Relaxed point defects in ZrMnFeSi2 (I-4m2)

Each is one defect in a periodic cell, named by the atoms that it adds and removes. Nearby atoms may have rearranged, and its site needn't be the most stable one. Unless it was free, the lattice is the bulk crystal's, which may come from another functional.

One interstitial H atom (Fe2HMn2Si4Zr2, net moment 10.3 μB), relaxed in r2SCAN with the lattice free:
11
Lattice="3.703 3.7184 0 -1.8527 1.8605 -5.3259 -7.4109 7.4419 -10.6519" pbc="T T T"
Si -5.558 9.318 -11.854
Zr -3.705 7.457 -10.63
Si -5.557 5.598 -9.475
Mn -3.688 5.588 -8.002
Fe -1.847 7.445 -8.006
H -1.852 5.597 -7.466
Si -3.704 3.737 -6.477
Zr -1.851 1.877 -5.335
Si 0 3.736 -4.237
Fe -0.005 1.888 -2.68
Mn 1.835 3.745 -2.676
